Relaxed structures from a DFT study of P on Mo's site in free-standing monolayer 2H-MoTe2

They can include metastable forms and reference structures, such as a clean host or a free molecule. Learned potentials proposed many of the starting structures, and made any amorphous part.

A slab (Mo35PTe72, charge +1, net moment 4 μB), relaxed in r2SCAN+rVV10:
108
Lattice="21.2375 0 0 -10.6187 18.3922 0 0 0 20" pbc="T T F"
Te 7.088 2.035 8.208
Te 10.623 2.036 8.198
Te 14.158 2.035 8.208
Te 3.549 2.053 8.215
Te 17.698 2.054 8.215
Te 5.31 5.115 8.21
Te 8.853 5.098 8.209
Te 12.394 5.098 8.209
Te 15.936 5.115 8.211
Te -1.766 5.17 8.156
Te 1.774 5.17 8.155
Te -3.542 8.186 8.203
Te 0.004 8.188 8.217
Te 3.55 8.187 8.202
Te 7.086 8.164 8.201
Te 10.623 8.155 8.201
Te 14.16 8.164 8.202
Te -5.303 11.227 8.198
Te -1.765 11.244 8.202
Te 1.772 11.244 8.201
Te 5.31 11.226 8.197
Te 8.849 11.212 8.208
Te 12.397 11.212 8.208
Te 10.623 14.247 8.167
Te -7.074 14.272 8.197
Te -3.538 14.294 8.217
Te 0.004 14.302 8.2
Te 3.546 14.294 8.216
Te 7.082 14.271 8.195
Te -8.717 17.341 8.187
Te -5.262 17.341 8.162
Te 5.272 17.342 8.162
Te 8.728 17.342 8.187
Te -1.76 17.365 8.208
Te 1.768 17.365 8.207
Te 0.005 2.095 8.359
Mo 10.623 0.002 10.002
Mo 8.86 3.048 10.002
Mo 12.386 3.049 10.002
Mo 5.324 3.067 10.001
Mo 15.922 3.067 10.002
Mo -1.836 3.215 10
Mo 1.846 3.216 10
Mo -3.519 6.148 10.001
Mo 0.004 6.119 10
Mo 3.527 6.148 10.001
Mo 7.082 6.13 10.001
Mo 10.623 6.121 10.002
Mo 14.164 6.129 10.002
Mo -1.778 9.209 10.001
Mo 1.786 9.209 10.001
Mo 5.323 9.193 10.001
Mo 8.856 9.173 10.002
Mo 12.389 9.173 10.002
Mo 15.922 9.194 10.002
Mo -7.065 12.239 10.002
Mo -3.541 12.246 10.002
Mo 3.549 12.246 10.001
Mo 7.072 12.238 10.001
Mo 10.623 12.24 10.001
Mo 0.004 12.264 10.002
Mo 8.86 15.241 10.001
Mo 12.386 15.241 10.002
Mo -5.325 15.329 10.002
Mo -1.76 15.321 10.002
Mo 1.768 15.321 10.002
Mo 5.334 15.329 10.001
P 10.623 17.263 10.003
Mo -6.943 18.378 10.002
Mo -3.542 18.37 10.002
Mo 3.551 18.369 10.001
Mo 6.954 18.378 10.002
Te 0.005 2.094 11.639
Te 7.088 2.035 11.795
Te 10.623 2.036 11.806
Te 14.159 2.034 11.795
Te 3.548 2.054 11.787
Te 17.699 2.054 11.787
Te 5.309 5.115 11.792
Te 8.852 5.098 11.794
Te 12.394 5.098 11.795
Te 15.936 5.115 11.793
Te -1.765 5.169 11.845
Te 1.774 5.169 11.845
Te -3.542 8.186 11.801
Te 0.004 8.187 11.784
Te 3.55 8.186 11.8
Te 7.086 8.164 11.802
Te 10.623 8.155 11.803
Te 14.16 8.164 11.802
Te -5.303 11.227 11.806
Te -1.765 11.244 11.802
Te 1.773 11.244 11.801
Te 5.311 11.227 11.805
Te 8.849 11.213 11.794
Te 12.397 11.212 11.795
Te 10.623 14.248 11.835
Te -7.075 14.272 11.807
Te -3.538 14.294 11.787
Te 0.004 14.302 11.804
Te 3.546 14.294 11.787
Te 7.083 14.271 11.806
Te -8.717 17.338 11.818
Te -5.262 17.341 11.842
Te 5.272 17.341 11.84
Te 8.728 17.338 11.816
Te -1.76 17.365 11.796
Te 1.769 17.365 11.796

A slab (Mo35PTe72, charge +1), relaxed in HSE06:
108
Lattice="21.0747 0 0 -10.5374 18.2512 0 0 0 20" pbc="T T F"
Te 8.512 17.15 8.036
Te -8.603 17.213 8.034
Te 10.539 14.136 8.074
Te 5.161 17.2 8.13
Te 7.05 2.039 8.215
Te 10.553 2.035 8.211
Te 14.077 2.039 8.24
Te 3.522 2.089 8.204
Te 5.263 5.094 8.25
Te 8.789 5.079 8.22
Te 12.313 5.07 8.242
Te 3.504 8.108 8.243
Te 7.021 8.106 8.231
Te 10.542 8.101 8.213
Te 14.057 8.101 8.228
Te -5.269 11.144 8.217
Te -1.76 11.138 8.231
Te 1.741 11.133 8.236
Te 5.248 11.123 8.205
Te 8.769 11.125 8.195
Te 12.303 11.13 8.205
Te 6.976 14.134 8.167
Te -7.024 14.177 8.166
Te -3.51 14.182 8.212
Te -0.01 14.179 8.211
Te 3.482 14.165 8.206
Te -5.201 17.235 8.156
Te -1.735 17.231 8.195
Te 1.737 17.233 8.218
Te -1.717 5.049 8.272
Te 1.744 5.096 8.282
Te 15.833 5.065 8.263
Te -3.509 8.096 8.271
Te -0.003 8.092 8.287
Te 17.64 2.049 8.35
Te 0.047 1.802 8.739
P 10.481 17.253 9.677
Mo 3.606 0.033 9.943
Mo 8.798 15.129 9.89
Mo 12.231 15.193 9.895
Mo 10.529 0.006 10
Mo 5.292 3.041 10.007
Mo 8.807 3.05 10.003
Mo 12.302 3.026 10.016
Mo 7.041 6.087 10.021
Mo 10.541 6.089 10.014
Mo 14.069 6.091 10.034
Mo -1.762 9.14 10.048
Mo 1.767 9.127 10.045
Mo 5.266 9.128 10.022
Mo 8.793 9.122 10.003
Mo 12.289 9.115 10.007
Mo 15.785 9.136 10.026
Mo 7.01 12.139 9.984
Mo -7.033 12.18 9.989
Mo -3.522 12.161 10.009
Mo -0.013 12.169 10.019
Mo 3.514 12.152 10.006
Mo 10.529 12.186 9.958
Mo -5.29 15.227 9.966
Mo -1.753 15.215 9.996
Mo 1.741 15.196 9.999
Mo 5.247 15.219 9.972
Mo -3.479 18.239 9.984
Mo 3.516 18.229 10.003
Mo 6.843 18.159 9.988
Mo 1.881 3.116 10.087
Mo 15.803 3.051 10.063
Mo -3.49 6.068 10.067
Mo -0.023 6.072 10.1
Mo 3.511 6.113 10.056
Mo -1.719 3.187 10.201
Te 8.68 17.236 11.645
Te -8.812 17.412 11.614
Te 7.042 14.197 11.731
Te 10.532 14.214 11.748
Te -7.087 14.255 11.736
Te 3.59 2.015 11.818
Te 7.057 2.019 11.78
Te 10.54 2.024 11.802
Te 14.038 2.004 11.813
Te 17.554 1.971 11.83
Te 5.293 5.068 11.81
Te 8.794 5.067 11.805
Te 12.295 5.065 11.801
Te 15.802 5.076 11.843
Te -3.533 8.138 11.825
Te 0.003 8.144 11.843
Te 3.528 8.133 11.839
Te 7.039 8.117 11.802
Te 10.538 8.114 11.804
Te 14.037 8.123 11.818
Te -5.292 11.18 11.801
Te -1.77 11.176 11.82
Te 1.753 11.169 11.81
Te 5.273 11.157 11.803
Te 8.79 11.163 11.77
Te 12.278 11.169 11.767
Te -3.538 14.211 11.769
Te -0.013 14.2 11.798
Te 3.507 14.183 11.777
Te -5.246 17.237 11.766
Te -1.752 17.234 11.793
Te 1.737 17.229 11.784
Te 5.184 17.178 11.836
Te 1.779 5.11 11.898
Te 0.054 2.199 11.965
Te -1.774 5.179 11.966

A slab (Mo35PTe72, charge +1, net moment 4 μB), relaxed in HSE06:
108
Lattice="21.0747 0 0 -10.5374 18.2512 0 0 0 20" pbc="T T F"
Te 3.517 2.043 8.226
Te 7.032 2.021 8.212
Te 10.538 2.024 8.203
Te 14.044 2.021 8.212
Te 17.558 2.044 8.226
Te -1.756 5.139 8.159
Te 1.757 5.138 8.158
Te 5.265 5.081 8.217
Te 8.78 5.061 8.215
Te 12.295 5.062 8.215
Te 15.81 5.081 8.218
Te -3.519 8.129 8.208
Te 0 8.128 8.227
Te 3.519 8.129 8.207
Te 7.028 8.105 8.206
Te 10.538 8.095 8.206
Te 14.047 8.105 8.206
Te -5.264 11.142 8.202
Te 5.264 11.142 8.201
Te 8.776 11.13 8.214
Te 12.299 11.13 8.215
Te -1.754 11.162 8.207
Te 1.754 11.162 8.206
Te 10.538 14.141 8.172
Te -7.021 14.162 8.199
Te -3.516 14.188 8.224
Te 0 14.196 8.205
Te 3.516 14.188 8.223
Te 7.021 14.161 8.198
Te -8.653 17.202 8.195
Te -5.224 17.211 8.162
Te -1.75 17.235 8.213
Te 1.75 17.235 8.213
Te 5.225 17.211 8.161
Te 8.654 17.202 8.195
Te 0 2.08 8.375
Mo 10.538 0.006 10
Mo 5.286 3.048 10
Mo 8.788 3.027 10
Mo 12.287 3.027 10
Mo 15.789 3.047 10
Mo -1.826 3.208 10
Mo 1.827 3.208 10
Mo -3.493 6.109 10
Mo 0 6.073 10
Mo 3.493 6.109 10
Mo 7.023 6.088 10
Mo 10.537 6.076 10
Mo 14.052 6.088 10
Mo -1.769 9.144 10
Mo 1.77 9.144 10
Mo 5.279 9.126 9.999
Mo 8.784 9.105 9.999
Mo 12.291 9.105 10
Mo 15.796 9.126 10
Mo -7.01 12.147 10
Mo 7.01 12.147 9.999
Mo -3.517 12.154 10
Mo 0 12.175 10
Mo 3.517 12.154 9.999
Mo 10.538 12.152 9.999
Mo 8.783 15.116 9.998
Mo 12.292 15.117 9.999
Mo -5.291 15.217 10
Mo -1.75 15.207 10
Mo 1.751 15.207 9.999
Mo 5.291 15.217 9.999
P 10.537 17.133 10
Mo -6.885 18.233 10
Mo -3.519 18.231 10
Mo 3.52 18.231 9.999
Mo 6.885 18.233 10
Te 0 2.081 11.626
Te 3.517 2.044 11.774
Te 7.032 2.021 11.788
Te 10.538 2.024 11.797
Te 14.044 2.02 11.788
Te 17.558 2.043 11.774
Te -1.756 5.139 11.842
Te 1.757 5.139 11.842
Te 5.265 5.081 11.782
Te 8.78 5.062 11.785
Te 12.295 5.061 11.785
Te 15.81 5.081 11.783
Te -3.519 8.13 11.792
Te 0 8.129 11.773
Te 3.519 8.129 11.792
Te 7.028 8.105 11.793
Te 10.537 8.096 11.793
Te 14.047 8.105 11.794
Te -5.264 11.142 11.797
Te 5.264 11.142 11.797
Te 8.776 11.13 11.784
Te 12.299 11.13 11.784
Te -1.754 11.162 11.793
Te 1.755 11.162 11.793
Te 10.537 14.142 11.825
Te -7.021 14.162 11.8
Te -3.516 14.188 11.776
Te 0.001 14.196 11.794
Te 3.517 14.188 11.775
Te 7.022 14.161 11.799
Te -8.654 17.201 11.805
Te -5.224 17.211 11.839
Te -1.749 17.234 11.787
Te 1.751 17.235 11.786
Te 5.225 17.21 11.838
Te 8.654 17.201 11.804

A slab (Mo35PTe72, charge +1), relaxed in HSE06:
108
Lattice="21.0747 0 0 -10.5374 18.2512 0 0 0 20" pbc="T T F"
Te 10.533 14.138 8.092
Te -8.562 17.172 8.073
Te -5.187 17.213 8.137
Te 5.172 17.211 8.14
Te 8.586 17.185 8.079
Te 7.024 2.036 8.217
Te 10.537 2.03 8.201
Te 14.048 2.03 8.215
Te -1.736 5.094 8.244
Te 1.735 5.085 8.238
Te 5.255 5.083 8.241
Te 8.776 5.07 8.219
Te 12.299 5.068 8.214
Te 15.823 5.077 8.243
Te -3.511 8.111 8.228
Te 3.511 8.107 8.239
Te 7.023 8.103 8.21
Te 10.537 8.097 8.199
Te 14.053 8.1 8.21
Te -5.259 11.132 8.193
Te -1.751 11.14 8.214
Te 1.75 11.139 8.213
Te 5.261 11.137 8.199
Te 8.773 11.128 8.193
Te 12.303 11.123 8.184
Te -7.004 14.149 8.161
Te -3.502 14.175 8.198
Te -0.003 14.18 8.199
Te 3.496 14.174 8.203
Te 7.003 14.16 8.16
Te -1.743 17.232 8.198
Te 1.728 17.229 8.193
Te 3.493 2.068 8.262
Te 17.596 2.065 8.266
Te 0 8.096 8.27
Te -0.001 1.814 8.762
P 10.563 17.221 9.779
Mo 8.804 15.144 9.915
Mo 12.274 15.135 9.914
Mo 10.532 0.001 9.991
Mo 8.789 3.033 9.999
Mo 12.285 3.036 9.997
Mo 15.791 3.037 10.018
Mo 5.285 3.053 10.024
Mo -3.494 6.111 10.039
Mo 3.496 6.093 10.044
Mo 7.023 6.091 10.013
Mo 10.54 6.083 9.999
Mo 14.047 6.087 10.009
Mo -1.773 9.137 10.024
Mo 1.767 9.139 10.026
Mo 5.284 9.13 10.008
Mo 8.787 9.112 9.991
Mo 12.288 9.116 9.989
Mo 15.797 9.129 10.003
Mo 14.055 12.148 9.974
Mo -3.519 12.155 9.991
Mo 0 12.166 10.002
Mo 3.512 12.152 9.994
Mo 7.02 12.163 9.978
Mo 10.545 12.17 9.955
Mo -5.275 15.217 9.965
Mo -1.754 15.203 9.986
Mo 1.742 15.206 9.987
Mo 5.27 15.213 9.966
Mo -6.874 18.225 9.965
Mo -3.506 18.229 9.987
Mo 3.479 18.227 9.986
Mo 6.88 18.2 9.958
Mo -1.811 3.196 10.125
Mo 1.825 3.192 10.123
Mo 0.004 6.066 10.074
Te 8.73 17.295 11.646
Te -7.049 14.193 11.741
Te 7.049 14.209 11.747
Te -8.688 17.252 11.677
Te 3.559 1.996 11.812
Te 7.047 2.012 11.788
Te 10.539 2.022 11.79
Te 14.027 2.009 11.784
Te 17.521 1.997 11.802
Te 5.283 5.079 11.812
Te 8.788 5.065 11.788
Te 12.29 5.063 11.789
Te 15.796 5.072 11.799
Te -3.533 8.144 11.816
Te -0.002 8.146 11.814
Te 3.532 8.141 11.812
Te 7.039 8.119 11.798
Te 10.539 8.108 11.787
Te 14.038 8.115 11.791
Te -5.279 11.159 11.785
Te -1.762 11.171 11.797
Te 1.758 11.17 11.802
Te 5.279 11.165 11.787
Te 8.791 11.157 11.757
Te 12.288 11.152 11.761
Te -3.523 14.19 11.762
Te -0.004 14.195 11.784
Te 3.516 14.192 11.761
Te 10.535 14.184 11.758
Te -5.213 17.199 11.803
Te -1.749 17.228 11.779
Te 1.735 17.227 11.783
Te 5.203 17.201 11.797
Te -0.012 2.218 11.885
Te -1.784 5.176 11.922
Te 1.78 5.162 11.927

A slab (Mo35PTe72, net moment 1 μB), relaxed in HSE06:
108
Lattice="21.0747 0 0 -10.5374 18.2512 0 0 0 20" pbc="T T F"
Te 17.527 2.05 8.123
Te 0.05 2.235 8.082
Te 8.624 17.088 8.083
Te 10.526 2.028 8.218
Te 14.026 2.031 8.196
Te -1.777 5.116 8.16
Te 5.268 5.068 8.223
Te 8.777 5.065 8.221
Te 12.284 5.076 8.211
Te 15.791 5.091 8.195
Te 1.78 5.164 8.151
Te -3.522 8.13 8.208
Te -0.01 8.137 8.207
Te 3.515 8.138 8.198
Te 7.025 8.111 8.213
Te 10.54 8.117 8.221
Te 14.044 8.123 8.218
Te 5.247 11.137 8.198
Te -5.266 11.16 8.24
Te -1.763 11.167 8.22
Te 1.743 11.162 8.21
Te 8.783 11.153 8.223
Te 6.955 14.124 8.151
Te -0.013 14.197 8.22
Te 3.487 14.192 8.208
Te -1.759 17.233 8.239
Te 1.737 17.237 8.209
Te 5.22 17.233 8.161
Te 3.531 1.98 8.262
Te 7.023 2.007 8.253
Te 12.31 11.167 8.253
Te -7.001 14.209 8.263
Te -3.519 14.201 8.275
Te 10.59 14.204 8.265
Te -5.267 17.211 8.264
Te -9.014 17.372 8.791
P 20.18 0.514 9.804
Mo 17.5 0.018 9.926
Mo 19.273 3.088 9.926
Mo 10.544 0.005 10.013
Mo 8.788 3.042 10.016
Mo 12.288 3.045 9.996
Mo 15.803 3.046 9.963
Mo 5.271 3.055 10.024
Mo 1.802 3.187 9.962
Mo -3.513 6.091 9.982
Mo -0.007 6.087 9.972
Mo 3.507 6.128 9.992
Mo 7.023 6.089 10.003
Mo 10.534 6.085 10.004
Mo 14.044 6.088 9.996
Mo -1.764 9.136 10
Mo 1.758 9.135 9.994
Mo 5.261 9.129 9.997
Mo 8.775 9.123 10.003
Mo 12.296 9.12 10.016
Mo 15.804 9.118 10.012
Mo -3.503 12.15 10.033
Mo 6.984 12.148 9.993
Mo -6.992 12.169 10.048
Mo -0.003 12.17 10.009
Mo 3.506 12.162 9.994
Mo 10.527 12.158 10.024
Mo 8.675 15.096 9.963
Mo -1.734 15.211 10.033
Mo 1.745 15.213 10
Mo 5.265 15.214 9.972
Mo -3.496 18.223 10.049
Mo 3.508 18.249 9.983
Mo -8.699 15.102 10.132
Mo -5.266 15.208 10.081
Mo -6.891 18.238 10.13
Te 17.562 2.029 11.747
Te 0.068 2.071 11.671
Te 8.775 17.156 11.673
Te 7.03 2.036 11.805
Te 10.547 2.035 11.799
Te 14.059 2.031 11.766
Te 3.506 2.083 11.812
Te -1.759 5.055 11.762
Te 1.755 5.141 11.797
Te 5.262 5.097 11.788
Te 8.778 5.076 11.794
Te 12.293 5.071 11.787
Te 15.808 5.063 11.766
Te -3.508 8.1 11.787
Te -0.006 8.11 11.769
Te 3.51 8.133 11.792
Te 7.018 8.114 11.789
Te 10.53 8.111 11.794
Te 14.048 8.101 11.799
Te -5.249 11.123 11.822
Te -1.741 11.143 11.808
Te 5.249 11.143 11.792
Te 8.754 11.145 11.789
Te 12.29 11.145 11.806
Te 1.756 11.154 11.789
Te -3.477 14.176 11.826
Te 0.019 14.19 11.808
Te 3.512 14.201 11.77
Te 6.963 14.158 11.799
Te 10.488 14.174 11.812
Te -1.719 17.236 11.823
Te 1.771 17.241 11.788
Te 5.282 17.247 11.762
Te -6.954 14.129 11.918
Te -8.636 17.153 11.904
Te -5.177 17.211 11.917

A slab (Mo35PTe72, net moment 3 μB), relaxed in HSE06:
108
Lattice="21.0747 0 0 -10.5374 18.2512 0 0 0 20" pbc="T T F"
Te -6.946 14.144 8.15
Te 6.952 14.158 8.144
Te 3.511 2.038 8.235
Te 7.019 2.015 8.225
Te 10.527 2.031 8.211
Te 14.025 2.028 8.213
Te 17.528 2.043 8.181
Te 0.055 2.14 8.216
Te -1.768 5.081 8.201
Te 5.264 5.088 8.217
Te 8.772 5.071 8.214
Te 12.28 5.074 8.208
Te 15.795 5.072 8.222
Te 1.768 5.158 8.173
Te -3.512 8.109 8.205
Te -0.005 8.123 8.221
Te 3.517 8.141 8.203
Te 7.022 8.118 8.207
Te 10.53 8.118 8.22
Te 14.045 8.106 8.207
Te -5.251 11.128 8.212
Te -1.747 11.148 8.204
Te 1.754 11.158 8.205
Te 5.26 11.153 8.214
Te 8.771 11.161 8.211
Te 12.304 11.153 8.219
Te -3.488 14.177 8.224
Te 0.004 14.187 8.208
Te 3.495 14.199 8.218
Te 8.659 17.124 8.194
Te -5.2 17.19 8.159
Te -1.737 17.23 8.204
Te 1.736 17.235 8.201
Te 5.222 17.241 8.205
Te 10.557 14.209 8.256
Te -8.737 17.21 8.39
Mo 10.539 0.001 10
Mo 17.471 0.026 10
P 20.107 0.501 10.002
Mo 8.778 3.04 10
Mo 15.79 3.03 10
Mo 5.271 3.062 10
Mo 12.28 3.05 10
Mo 19.259 3.074 10
Mo 1.775 3.2 10
Mo -3.51 6.094 10
Mo -0.003 6.085 10
Mo 3.505 6.135 10
Mo 7.023 6.099 10
Mo 10.53 6.084 10
Mo 14.032 6.086 10
Mo -1.766 9.132 10
Mo 1.763 9.142 10
Mo 5.27 9.13 10
Mo 8.764 9.138 10
Mo 12.303 9.124 10
Mo 15.807 9.103 10
Mo -3.494 12.141 10
Mo 10.531 12.144 10
Mo -6.989 12.165 10
Mo 0.003 12.162 10
Mo 3.501 12.168 10
Mo 7.005 12.185 10
Mo -8.615 15.082 10
Mo 8.629 15.079 10
Mo -5.265 15.183 10
Mo -1.731 15.21 10
Mo 1.743 15.218 10
Mo 5.265 15.209 10
Mo -6.822 18.228 9.999
Mo -3.488 18.209 10
Mo 3.472 18.246 10
Te -8.736 17.209 11.61
Te 10.557 14.209 11.744
Te 3.511 2.038 11.764
Te 7.019 2.015 11.775
Te 10.527 2.031 11.788
Te 14.025 2.028 11.787
Te 17.528 2.043 11.819
Te 0.056 2.14 11.783
Te -1.768 5.081 11.799
Te 5.264 5.087 11.782
Te 8.772 5.071 11.786
Te 12.28 5.074 11.791
Te 15.795 5.073 11.777
Te 1.768 5.158 11.827
Te -3.512 8.109 11.794
Te -0.005 8.123 11.778
Te 3.517 8.141 11.796
Te 7.022 8.118 11.793
Te 10.531 8.118 11.779
Te 14.045 8.106 11.793
Te -5.251 11.128 11.787
Te -1.747 11.148 11.796
Te 1.754 11.158 11.794
Te 5.26 11.153 11.785
Te 8.771 11.161 11.789
Te 12.304 11.153 11.78
Te -6.946 14.144 11.849
Te -3.488 14.177 11.775
Te 0.004 14.187 11.792
Te 3.494 14.198 11.782
Te 8.659 17.124 11.806
Te -5.2 17.19 11.84
Te -1.737 17.23 11.796
Te 1.736 17.235 11.799
Te 5.221 17.241 11.795
Te 6.952 14.158 11.856

A slab (Mo35PTe72, charge -1), relaxed in r2SCAN+rVV10:
108
Lattice="21.2375 0 0 -10.6187 18.3922 0 0 0 20" pbc="T T F"
Te 0.07 2.259 7.997
Te 8.698 17.204 7.998
Te 14.143 2.041 8.134
Te 17.677 2.056 8.062
Te 15.923 5.125 8.133
Te -1.78 5.157 8.094
Te 1.801 5.204 8.096
Te -3.543 8.192 8.148
Te -0.005 8.205 8.142
Te 3.545 8.203 8.135
Te 5.288 11.222 8.135
Te 7.015 14.233 8.098
Te 3.512 14.295 8.143
Te 1.753 17.365 8.149
Te 5.263 17.356 8.094
Te 3.553 1.985 8.187
Te 7.078 2.023 8.187
Te 10.61 2.038 8.161
Te 5.31 5.105 8.162
Te 8.849 5.103 8.159
Te 12.386 5.111 8.152
Te 7.081 8.174 8.155
Te 10.625 8.178 8.159
Te 14.159 8.185 8.162
Te -5.302 11.249 8.174
Te 1.757 11.248 8.15
Te 8.854 11.242 8.163
Te -1.777 11.255 8.163
Te 12.406 11.252 8.187
Te -7.069 14.325 8.221
Te -3.55 14.312 8.21
Te -0.016 14.305 8.163
Te 10.677 14.323 8.185
Te -5.319 17.352 8.218
Te -1.774 17.36 8.175
Te -9.099 17.516 8.752
P 20.349 0.514 9.728
Mo -1.785 3.112 9.859
Mo 12.39 3.064 9.942
Mo 15.934 3.063 9.904
Mo 1.826 3.192 9.895
Mo -3.533 6.136 9.926
Mo -0.001 6.144 9.913
Mo 7.082 6.134 9.947
Mo 10.62 6.131 9.95
Mo 14.161 6.13 9.942
Mo 3.541 6.183 9.936
Mo -1.772 9.205 9.946
Mo 1.775 9.207 9.94
Mo 5.301 9.202 9.943
Mo 8.849 9.192 9.947
Mo 7.035 12.235 9.937
Mo 3.534 12.252 9.94
Mo 8.772 15.215 9.896
Mo 1.761 15.325 9.947
Mo 5.299 15.324 9.913
Mo 3.54 18.385 9.927
Mo 7.03 18.382 9.86
Mo 5.304 3.069 9.962
Mo 8.855 3.066 9.96
Mo -5.302 9.195 9.958
Mo 12.39 9.191 9.96
Mo -3.531 12.248 9.979
Mo -7.044 12.253 9.987
Mo -0.001 12.263 9.957
Mo 10.614 12.267 9.962
Mo -5.302 15.325 10.031
Mo -1.753 15.326 9.979
Mo -3.515 18.368 9.987
Mo 0.006 18.388 9.958
Mo 3.64 0.002 10.071
Mo 12.432 15.239 10.072
Te 0.097 2.056 11.6
Te 8.887 17.283 11.601
Te 10.629 2.045 11.746
Te 14.178 2.041 11.715
Te 17.72 2.032 11.679
Te -1.757 5.086 11.707
Te 5.304 5.127 11.735
Te 8.849 5.114 11.746
Te 12.395 5.106 11.737
Te 15.941 5.094 11.715
Te 1.773 5.169 11.73
Te -3.53 8.16 11.739
Te 0 8.173 11.724
Te 3.54 8.195 11.746
Te 7.075 8.177 11.737
Te 10.615 8.173 11.746
Te 14.163 8.165 11.746
Te 1.772 11.239 11.742
Te 5.292 11.23 11.746
Te 8.831 11.236 11.735
Te 3.542 14.307 11.723
Te 7.03 14.274 11.73
Te 1.788 17.37 11.739
Te 5.335 17.373 11.708
Te 7.079 2.049 11.755
Te 3.526 2.088 11.763
Te -5.292 11.217 11.776
Te -1.756 11.229 11.759
Te 12.385 11.238 11.755
Te -7.037 14.264 11.848
Te -3.51 14.289 11.784
Te 0.017 14.3 11.76
Te 10.574 14.293 11.767
Te -5.251 17.356 11.85
Te -1.741 17.367 11.775
Te -8.67 17.268 12.003

A slab (Mo35PTe72, charge -1, net moment 2 μB), relaxed in r2SCAN+rVV10:
108
Lattice="21.2375 0 0 -10.6187 18.3922 0 0 0 20" pbc="T T F"
Te 3.539 2.046 8.223
Te 7.081 2.038 8.221
Te 10.623 2.047 8.207
Te 14.159 2.044 8.21
Te 17.699 2.047 8.194
Te 0.055 2.192 8.16
Te -1.775 5.139 8.203
Te 5.306 5.121 8.211
Te 8.848 5.111 8.208
Te 12.388 5.113 8.206
Te 15.932 5.115 8.211
Te 1.777 5.189 8.18
Te -3.537 8.188 8.199
Te -0.005 8.201 8.203
Te 3.539 8.199 8.197
Te 7.077 8.179 8.209
Te 10.619 8.179 8.208
Te 14.161 8.175 8.207
Te -5.294 11.229 8.2
Te -1.765 11.245 8.199
Te 1.764 11.247 8.204
Te 5.291 11.233 8.197
Te 8.84 11.242 8.209
Te 12.397 11.247 8.22
Te -7.025 14.275 8.165
Te -3.525 14.3 8.22
Te 0.001 14.303 8.199
Te 3.518 14.301 8.202
Te 7.017 14.264 8.178
Te 10.62 14.311 8.222
Te -5.253 17.345 8.166
Te 8.751 17.255 8.159
Te -1.749 17.368 8.199
Te 1.763 17.367 8.199
Te 5.284 17.366 8.202
Te -8.827 17.362 8.385
Mo 10.627 0 10
P 20.341 0.522 10
Mo -1.779 3.115 10
Mo 5.309 3.079 10.001
Mo 8.858 3.068 10.001
Mo 12.391 3.071 10
Mo 15.935 3.065 10
Mo 1.81 3.201 10.001
Mo 7.079 6.136 10
Mo 10.619 6.134 10
Mo 14.157 6.132 10
Mo -3.542 6.161 10
Mo -0.003 6.164 10
Mo 3.539 6.179 10
Mo -5.303 9.195 10
Mo -1.773 9.213 10
Mo 1.771 9.211 10
Mo 5.299 9.205 9.999
Mo 8.847 9.199 10
Mo 12.395 9.193 10
Mo -3.529 12.244 10.001
Mo 7.041 12.243 9.999
Mo -7.036 12.262 10.001
Mo -0.003 12.267 10
Mo 3.53 12.259 9.999
Mo 10.609 12.26 10
Mo -8.754 15.206 10
Mo 8.753 15.23 9.999
Mo -5.306 15.328 10.001
Mo -1.746 15.332 10
Mo 1.758 15.327 9.999
Mo 5.282 15.318 9.999
Mo -6.923 18.377 10.001
Mo -3.514 18.359 10.001
Mo 3.517 18.385 9.999
Mo 7.036 18.381 9.999
Te -8.829 17.363 11.615
Te 3.538 2.046 11.779
Te 7.081 2.038 11.781
Te 10.624 2.047 11.794
Te 14.16 2.043 11.789
Te 17.699 2.047 11.806
Te 0.054 2.193 11.841
Te -1.775 5.139 11.798
Te 5.306 5.121 11.791
Te 8.848 5.112 11.793
Te 12.388 5.113 11.795
Te 15.932 5.114 11.79
Te 1.777 5.189 11.82
Te -3.537 8.188 11.801
Te -0.004 8.201 11.796
Te 3.539 8.199 11.802
Te 7.076 8.18 11.791
Te 10.619 8.18 11.792
Te 14.16 8.175 11.794
Te -5.294 11.229 11.801
Te -1.764 11.245 11.801
Te 1.764 11.247 11.795
Te 5.291 11.233 11.801
Te 8.839 11.242 11.79
Te 12.397 11.247 11.781
Te -7.026 14.275 11.837
Te -3.524 14.3 11.781
Te 0.002 14.303 11.8
Te 3.518 14.301 11.796
Te 7.016 14.264 11.819
Te 10.619 14.311 11.777
Te -5.253 17.345 11.837
Te 8.75 17.254 11.84
Te -1.748 17.367 11.802
Te 1.764 17.366 11.8
Te 5.284 17.365 11.796
